Relaxed surfaces of Pd5Pb (P-3m1)

Miller indices refer to the conventional cell with roughly a = 5.7 Å, c = 6.9 Å. A slab's termination, or an adsorbate's site, needn't be the most stable one. Unless it was free, the lattice is the bulk crystal's, which may come from another functional.

A (20-21) slab (8 Pb and 40 Pd atoms), relaxed in RPBE:
48
Lattice="5.7914 0 0 2.8957 15.0439 0 0 0 21.5567" pbc="T T F"
Pb 2.896 11.703 7.048
Pb 2.896 1.681 7.075
Pd 5.791 1.657 7.289
Pd 1.456 4.239 7.286
Pd 4.336 4.239 7.286
Pd 2.896 6.676 7.313
Pd 4.378 9.169 7.279
Pd 7.205 9.169 7.279
Pd 5.791 11.708 7.285
Pd 4.354 14.205 7.318
Pd 7.229 14.205 7.318
Pd 5.791 6.687 7.363
Pd 1.48 0.819 9.609
Pd 4.311 0.819 9.609
Pd 2.896 3.34 9.592
Pb 5.791 3.359 9.595
Pb 2.896 8.355 9.576
Pd 4.344 10.915 9.554
Pd 7.239 10.915 9.554
Pd 2.896 13.363 9.575
Pd 5.791 13.376 9.62
Pd 1.448 5.851 9.659
Pd 4.343 5.851 9.659
Pd 5.791 8.362 9.656
Pd 1.48 2.523 11.948
Pd 4.311 2.523 11.948
Pd 2.896 5.009 11.937
Pd 2.896 10.023 11.901
Pd 4.344 12.535 11.898
Pd 7.239 12.535 11.898
Pd 2.896 0.002 11.965
Pd 5.791 5.023 11.981
Pd 1.448 7.47 12.003
Pd 4.343 7.47 12.003
Pb 5.791 10.03 11.98
Pb 2.896 15.027 11.962
Pd 1.459 4.18 14.239
Pd 4.333 4.18 14.239
Pd 2.896 11.698 14.193
Pd 5.791 11.71 14.244
Pd 5.791 1.684 14.268
Pd 2.896 6.678 14.272
Pd 4.309 9.216 14.278
Pd 7.274 9.216 14.278
Pd 4.351 14.147 14.271
Pd 7.232 14.147 14.271
Pb 2.896 1.661 14.481
Pb 5.791 6.682 14.509

A (20-21) slab with H added as an adsorbate (1 H, 16 Pb and 80 Pd atoms), relaxed in RPBE with the first 48 atoms held:
97
Lattice="11.5828 0 0 2.8957 15.0439 0 0 0 21.5567" pbc="T T F"
Pb 2.896 1.681 5.825
Pb 8.687 1.681 5.825
Pb 2.896 11.703 5.798
Pb 8.687 11.703 5.798
Pd 5.791 1.657 6.039
Pd 11.583 1.657 6.039
Pd 1.456 4.239 6.036
Pd 4.336 4.239 6.036
Pd 7.247 4.239 6.036
Pd 10.127 4.239 6.036
Pd 4.378 9.169 6.029
Pd 7.205 9.169 6.029
Pd 10.169 9.169 6.029
Pd 12.996 9.169 6.029
Pd 5.791 11.708 6.035
Pd 11.583 11.708 6.035
Pd 2.896 6.676 6.063
Pd 5.791 6.687 6.113
Pd 8.687 6.676 6.063
Pd 11.583 6.687 6.113
Pd 4.354 14.205 6.068
Pd 7.229 14.205 6.068
Pd 10.146 14.205 6.068
Pd 13.02 14.205 6.068
Pd 2.896 3.34 8.342
Pd 8.687 3.34 8.342
Pb 5.791 3.359 8.345
Pb 11.583 3.359 8.345
Pb 2.896 8.355 8.326
Pb 8.687 8.355 8.326
Pd 4.344 10.915 8.304
Pd 7.239 10.915 8.304
Pd 10.135 10.915 8.304
Pd 13.03 10.915 8.304
Pd 2.896 13.363 8.325
Pd 8.687 13.363 8.325
Pd 1.48 0.819 8.359
Pd 4.311 0.819 8.359
Pd 7.272 0.819 8.359
Pd 10.102 0.819 8.359
Pd 1.448 5.851 8.409
Pd 4.343 5.851 8.409
Pd 7.239 5.851 8.409
Pd 10.135 5.851 8.409
Pd 5.791 8.362 8.406
Pd 11.583 8.362 8.406
Pd 5.791 13.376 8.37
Pd 11.583 13.376 8.37
Pd 2.897 0.004 10.717
Pd 8.688 0.001 10.716
Pd 1.481 2.524 10.699
Pd 4.312 2.525 10.698
Pd 7.273 2.523 10.699
Pd 10.102 2.524 10.698
Pd 2.897 5.012 10.689
Pd 5.795 5.022 10.733
Pd 8.689 5.008 10.687
Pd 11.586 5.023 10.732
Pd 2.895 10.026 10.657
Pb 5.794 10.036 10.739
Pd 8.688 10.023 10.651
Pb 11.584 10.034 10.727
Pd 4.345 12.536 10.66
Pd 7.233 12.53 10.654
Pd 10.134 12.535 10.651
Pd 13.037 12.533 10.663
Pb 2.894 15.028 10.707
Pb 8.685 15.025 10.709
Pd 1.452 7.472 10.751
Pd 4.351 7.472 10.756
Pd 7.241 7.471 10.751
Pd 10.135 7.471 10.752
Pd 8.677 11.7 12.948
Pd 5.795 1.688 13.017
Pd 11.578 1.685 13.02
Pd 1.459 4.175 12.993
Pd 4.336 4.179 12.991
Pd 7.254 4.182 12.993
Pd 10.128 4.181 12.992
Pd 2.899 6.672 13.022
Pd 8.693 6.677 13.022
Pd 7.285 9.208 13.029
Pd 10.098 9.222 13.026
Pd 13.036 9.205 13.03
Pd 2.877 11.711 12.987
Pd 5.798 11.723 13.042
Pd 11.582 11.713 12.998
Pd 10.142 14.149 13.023
Pd 4.349 14.18 13.025
Pd 7.24 14.153 13.023
Pd 13.021 14.158 13.028
Pd 4.295 9.206 13.058
Pb 2.9 1.667 13.234
Pb 8.686 1.665 13.232
Pb 5.796 6.681 13.256
Pb 11.585 6.679 13.255
H 4.326 10.929 13.739

A (20-21) slab with H added as an adsorbate (1 H, 16 Pb and 80 Pd atoms), relaxed in RPBE with the first 48 atoms held:
97
Lattice="11.5828 0 0 2.8957 15.0439 0 0 0 21.5567" pbc="T T F"
Pb 2.896 1.681 5.825
Pb 8.687 1.681 5.825
Pb 2.896 11.703 5.798
Pb 8.687 11.703 5.798
Pd 5.791 1.657 6.039
Pd 11.583 1.657 6.039
Pd 1.456 4.239 6.036
Pd 4.336 4.239 6.036
Pd 7.247 4.239 6.036
Pd 10.127 4.239 6.036
Pd 4.378 9.169 6.029
Pd 7.205 9.169 6.029
Pd 10.169 9.169 6.029
Pd 12.996 9.169 6.029
Pd 5.791 11.708 6.035
Pd 11.583 11.708 6.035
Pd 2.896 6.676 6.063
Pd 5.791 6.687 6.113
Pd 8.687 6.676 6.063
Pd 11.583 6.687 6.113
Pd 4.354 14.205 6.068
Pd 7.229 14.205 6.068
Pd 10.146 14.205 6.068
Pd 13.02 14.205 6.068
Pd 2.896 3.34 8.342
Pd 8.687 3.34 8.342
Pb 5.791 3.359 8.345
Pb 11.583 3.359 8.345
Pb 2.896 8.355 8.326
Pb 8.687 8.355 8.326
Pd 4.344 10.915 8.304
Pd 7.239 10.915 8.304
Pd 10.135 10.915 8.304
Pd 13.03 10.915 8.304
Pd 2.896 13.363 8.325
Pd 8.687 13.363 8.325
Pd 1.48 0.819 8.359
Pd 4.311 0.819 8.359
Pd 7.272 0.819 8.359
Pd 10.102 0.819 8.359
Pd 1.448 5.851 8.409
Pd 4.343 5.851 8.409
Pd 7.239 5.851 8.409
Pd 10.135 5.851 8.409
Pd 5.791 8.362 8.406
Pd 11.583 8.362 8.406
Pd 5.791 13.376 8.37
Pd 11.583 13.376 8.37
Pd 2.902 0.005 10.725
Pd 8.687 0.002 10.717
Pd 1.48 2.52 10.7
Pd 4.311 2.521 10.695
Pd 7.27 2.52 10.698
Pd 10.102 2.521 10.697
Pd 2.896 5.006 10.687
Pd 5.792 5.019 10.733
Pd 8.689 5.004 10.686
Pd 11.586 5.02 10.732
Pd 7.243 7.465 10.749
Pd 2.899 10.019 10.651
Pb 5.798 10.03 10.731
Pd 8.694 10.022 10.658
Pb 11.589 10.028 10.728
Pd 4.348 12.526 10.658
Pd 7.238 12.529 10.662
Pd 10.138 12.528 10.656
Pd 13.032 12.531 10.651
Pb 2.898 15.021 10.707
Pb 8.689 15.016 10.704
Pd 1.45 7.467 10.753
Pd 4.346 7.469 10.751
Pd 10.136 7.468 10.751
Pd 5.785 1.679 13.007
Pd 11.577 1.677 13.017
Pd 1.459 4.175 12.994
Pd 4.335 4.176 12.989
Pd 7.253 4.174 12.992
Pd 10.128 4.174 12.989
Pd 2.898 6.671 13.021
Pd 8.696 6.668 13.022
Pd 4.307 9.213 13.026
Pd 7.279 9.187 13.023
Pd 10.108 9.208 13.027
Pd 13.065 9.213 13.029
Pd 2.895 11.691 12.952
Pd 8.692 11.69 12.99
Pd 11.579 11.705 12.996
Pd 13.026 14.139 13.023
Pd 4.334 14.156 13.022
Pd 10.161 14.153 13.021
Pd 5.76 11.698 13.057
Pd 7.234 14.173 13.07
Pb 2.886 1.674 13.239
Pb 8.687 1.66 13.233
Pb 5.794 6.676 13.256
Pb 11.587 6.677 13.257
H 7.261 12.439 13.75

A (20-21) slab with H added as an adsorbate (1 H, 16 Pb and 80 Pd atoms), relaxed in RPBE with the first 48 atoms held:
97
Lattice="11.5828 0 0 2.8957 15.0439 0 0 0 21.5567" pbc="T T F"
Pb 2.896 1.681 5.825
Pb 8.687 1.681 5.825
Pb 2.896 11.703 5.798
Pb 8.687 11.703 5.798
Pd 5.791 1.657 6.039
Pd 11.583 1.657 6.039
Pd 1.456 4.239 6.036
Pd 4.336 4.239 6.036
Pd 7.247 4.239 6.036
Pd 10.127 4.239 6.036
Pd 4.378 9.169 6.029
Pd 7.205 9.169 6.029
Pd 10.169 9.169 6.029
Pd 12.996 9.169 6.029
Pd 5.791 11.708 6.035
Pd 11.583 11.708 6.035
Pd 2.896 6.676 6.063
Pd 5.791 6.687 6.113
Pd 8.687 6.676 6.063
Pd 11.583 6.687 6.113
Pd 4.354 14.205 6.068
Pd 7.229 14.205 6.068
Pd 10.146 14.205 6.068
Pd 13.02 14.205 6.068
Pd 2.896 3.34 8.342
Pd 8.687 3.34 8.342
Pb 5.791 3.359 8.345
Pb 11.583 3.359 8.345
Pb 2.896 8.355 8.326
Pb 8.687 8.355 8.326
Pd 4.344 10.915 8.304
Pd 7.239 10.915 8.304
Pd 10.135 10.915 8.304
Pd 13.03 10.915 8.304
Pd 2.896 13.363 8.325
Pd 8.687 13.363 8.325
Pd 1.48 0.819 8.359
Pd 4.311 0.819 8.359
Pd 7.272 0.819 8.359
Pd 10.102 0.819 8.359
Pd 1.448 5.851 8.409
Pd 4.343 5.851 8.409
Pd 7.239 5.851 8.409
Pd 10.135 5.851 8.409
Pd 5.791 8.362 8.406
Pd 11.583 8.362 8.406
Pd 5.791 13.376 8.37
Pd 11.583 13.376 8.37
Pd 10.134 12.533 10.65
Pd 2.895 -0.001 10.72
Pd 8.687 0.001 10.714
Pd 1.482 2.524 10.699
Pd 4.31 2.524 10.697
Pd 7.273 2.524 10.698
Pd 10.102 2.525 10.699
Pd 2.898 5.014 10.689
Pd 5.793 5.025 10.733
Pd 8.688 5.013 10.69
Pd 11.586 5.025 10.732
Pd 2.905 10.02 10.659
Pb 5.794 10.037 10.747
Pd 8.682 10.019 10.659
Pb 11.585 10.029 10.733
Pd 4.347 12.533 10.655
Pd 7.235 12.532 10.655
Pd 13.031 12.532 10.65
Pb 2.895 15.027 10.71
Pb 8.685 15.026 10.709
Pd 1.45 7.473 10.753
Pd 4.344 7.479 10.759
Pd 7.24 7.478 10.76
Pd 10.134 7.473 10.752
Pd 2.885 11.709 12.945
Pd 8.699 11.709 12.944
Pd 5.795 1.684 13.017
Pd 11.584 1.686 13.017
Pd 1.46 4.179 12.992
Pd 4.335 4.176 12.989
Pd 7.254 4.176 12.993
Pd 10.129 4.182 12.991
Pd 2.898 6.682 13.024
Pd 8.687 6.682 13.024
Pd 10.088 9.22 13.028
Pd 13.081 9.22 13.027
Pd 11.584 11.71 12.997
Pd 4.349 14.146 13.023
Pd 7.237 14.145 13.026
Pd 10.145 14.155 13.023
Pd 13.023 14.154 13.025
Pd 4.325 9.228 13.11
Pd 7.26 9.225 13.108
Pd 5.79 11.717 13.071
Pb 2.898 1.66 13.234
Pb 8.692 1.664 13.232
Pb 5.793 6.673 13.251
Pb 11.584 6.688 13.256
H 5.797 10.09 13.849

A (20-21) slab with S added as an adsorbate (16 Pb, 80 Pd and 1 S atoms), relaxed in RPBE with the first 48 atoms held:
97
Lattice="11.5828 0 0 2.8957 15.0439 0 0 0 21.5567" pbc="T T F"
Pb 2.896 1.681 5.825
Pb 8.687 1.681 5.825
Pb 2.896 11.703 5.798
Pb 8.687 11.703 5.798
Pd 5.791 1.657 6.039
Pd 11.583 1.657 6.039
Pd 1.456 4.239 6.036
Pd 4.336 4.239 6.036
Pd 7.247 4.239 6.036
Pd 10.127 4.239 6.036
Pd 4.378 9.169 6.029
Pd 7.205 9.169 6.029
Pd 10.169 9.169 6.029
Pd 12.996 9.169 6.029
Pd 5.791 11.708 6.035
Pd 11.583 11.708 6.035
Pd 2.896 6.676 6.063
Pd 5.791 6.687 6.113
Pd 8.687 6.676 6.063
Pd 11.583 6.687 6.113
Pd 4.354 14.205 6.068
Pd 7.229 14.205 6.068
Pd 10.146 14.205 6.068
Pd 13.02 14.205 6.068
Pd 2.896 3.34 8.342
Pd 8.687 3.34 8.342
Pb 5.791 3.359 8.345
Pb 11.583 3.359 8.345
Pb 2.896 8.355 8.326
Pb 8.687 8.355 8.326
Pd 4.344 10.915 8.304
Pd 7.239 10.915 8.304
Pd 10.135 10.915 8.304
Pd 13.03 10.915 8.304
Pd 2.896 13.363 8.325
Pd 8.687 13.363 8.325
Pd 1.48 0.819 8.359
Pd 4.311 0.819 8.359
Pd 7.272 0.819 8.359
Pd 10.102 0.819 8.359
Pd 1.448 5.851 8.409
Pd 4.343 5.851 8.409
Pd 7.239 5.851 8.409
Pd 10.135 5.851 8.409
Pd 5.791 8.362 8.406
Pd 11.583 8.362 8.406
Pd 5.791 13.376 8.37
Pd 11.583 13.376 8.37
Pd 2.891 10.025 10.648
Pd 13.031 12.533 10.65
Pd 2.888 0.004 10.719
Pd 8.684 0.006 10.711
Pd 1.477 2.524 10.697
Pd 4.307 2.52 10.693
Pd 7.268 2.519 10.694
Pd 10.098 2.527 10.693
Pd 2.89 5.007 10.684
Pd 5.786 5.016 10.729
Pd 8.681 5.013 10.686
Pd 11.58 5.029 10.73
Pd 1.444 7.474 10.748
Pd 4.336 7.464 10.75
Pd 10.118 7.479 10.747
Pb 5.783 10.04 10.732
Pd 8.675 10.034 10.669
Pb 11.572 10.033 10.724
Pd 4.352 12.525 10.668
Pd 7.234 12.531 10.668
Pd 10.13 12.533 10.667
Pb 8.68 15.019 10.707
Pb 14.473 15.028 10.7
Pd 7.212 7.476 10.775
Pd 2.883 11.706 12.942
Pd 5.791 1.688 13.009
Pd 11.581 1.689 13.011
Pd 1.45 4.18 12.988
Pd 4.323 4.172 12.983
Pd 7.243 4.167 12.986
Pd 10.127 4.174 12.985
Pd 8.686 6.645 13.011
Pd 2.879 6.672 13.018
Pd 4.305 9.206 13.017
Pd 10.15 9.192 13.044
Pd 13.072 9.223 13.013
Pd 11.602 11.73 12.988
Pd 8.774 11.763 13.006
Pd 4.327 14.179 13.02
Pd 7.219 14.205 13.04
Pd 10.171 14.188 13.017
Pd 13.03 14.169 13.019
Pd 7.3 9.142 13.094
Pd 5.717 11.759 13.094
Pb 2.889 1.677 13.242
Pb 8.694 1.678 13.237
Pb 5.769 6.65 13.268
Pb 11.578 6.679 13.256
S 7.3 10.943 14.504

A (20-21) slab with S added as an adsorbate (16 Pb, 80 Pd and 1 S atoms), relaxed in RPBE with the first 48 atoms held:
97
Lattice="11.5828 0 0 2.8957 15.0439 0 0 0 21.5567" pbc="T T F"
Pb 2.896 1.681 5.825
Pb 8.687 1.681 5.825
Pb 2.896 11.703 5.798
Pb 8.687 11.703 5.798
Pd 5.791 1.657 6.039
Pd 11.583 1.657 6.039
Pd 1.456 4.239 6.036
Pd 4.336 4.239 6.036
Pd 7.247 4.239 6.036
Pd 10.127 4.239 6.036
Pd 4.378 9.169 6.029
Pd 7.205 9.169 6.029
Pd 10.169 9.169 6.029
Pd 12.996 9.169 6.029
Pd 5.791 11.708 6.035
Pd 11.583 11.708 6.035
Pd 2.896 6.676 6.063
Pd 5.791 6.687 6.113
Pd 8.687 6.676 6.063
Pd 11.583 6.687 6.113
Pd 4.354 14.205 6.068
Pd 7.229 14.205 6.068
Pd 10.146 14.205 6.068
Pd 13.02 14.205 6.068
Pd 2.896 3.34 8.342
Pd 8.687 3.34 8.342
Pb 5.791 3.359 8.345
Pb 11.583 3.359 8.345
Pb 2.896 8.355 8.326
Pb 8.687 8.355 8.326
Pd 4.344 10.915 8.304
Pd 7.239 10.915 8.304
Pd 10.135 10.915 8.304
Pd 13.03 10.915 8.304
Pd 2.896 13.363 8.325
Pd 8.687 13.363 8.325
Pd 1.48 0.819 8.359
Pd 4.311 0.819 8.359
Pd 7.272 0.819 8.359
Pd 10.102 0.819 8.359
Pd 1.448 5.851 8.409
Pd 4.343 5.851 8.409
Pd 7.239 5.851 8.409
Pd 10.135 5.851 8.409
Pd 5.791 8.362 8.406
Pd 11.583 8.362 8.406
Pd 5.791 13.376 8.37
Pd 11.583 13.376 8.37
Pd 2.894 10.026 10.649
Pd 7.228 12.536 10.649
Pd 2.913 0.019 10.74
Pd 8.675 0.005 10.713
Pd 1.468 2.526 10.704
Pd 4.3 2.532 10.693
Pd 7.257 2.52 10.696
Pd 10.086 2.527 10.692
Pd 2.886 5.014 10.684
Pd 5.782 5.026 10.729
Pd 8.676 5.01 10.681
Pd 11.573 5.023 10.727
Pd 1.442 7.468 10.75
Pd 4.34 7.478 10.746
Pd 7.231 7.474 10.743
Pd 10.127 7.47 10.746
Pb 5.797 10.045 10.73
Pd 8.697 10.031 10.658
Pb 11.591 10.025 10.717
Pd 4.348 12.521 10.677
Pd 10.134 12.518 10.656
Pd 13.028 12.536 10.65
Pb 8.684 15.015 10.704
Pb 14.469 15.031 10.695
Pd 5.747 1.693 12.996
Pd 11.541 1.703 13.009
Pd 1.434 4.208 12.99
Pd 4.319 4.199 12.985
Pd 7.229 4.177 12.985
Pd 10.105 4.189 12.982
Pd 2.89 6.694 13.018
Pd 8.673 6.673 13.013
Pd 4.293 9.23 13.017
Pd 7.26 9.201 13.011
Pd 10.105 9.203 13.014
Pd 13.055 9.216 13.022
Pd 2.842 11.707 12.957
Pd 8.708 11.68 12.99
Pd 11.566 11.712 12.982
Pd 4.272 14.198 13.01
Pd 10.131 14.162 13.017
Pd 12.989 14.159 13.013
Pd 5.668 11.732 13.131
Pd 7.157 14.221 13.123
Pb 8.656 1.674 13.233
Pb 2.842 1.732 13.254
Pb 5.782 6.69 13.254
Pb 11.571 6.692 13.256
S 7.288 12.44 14.563
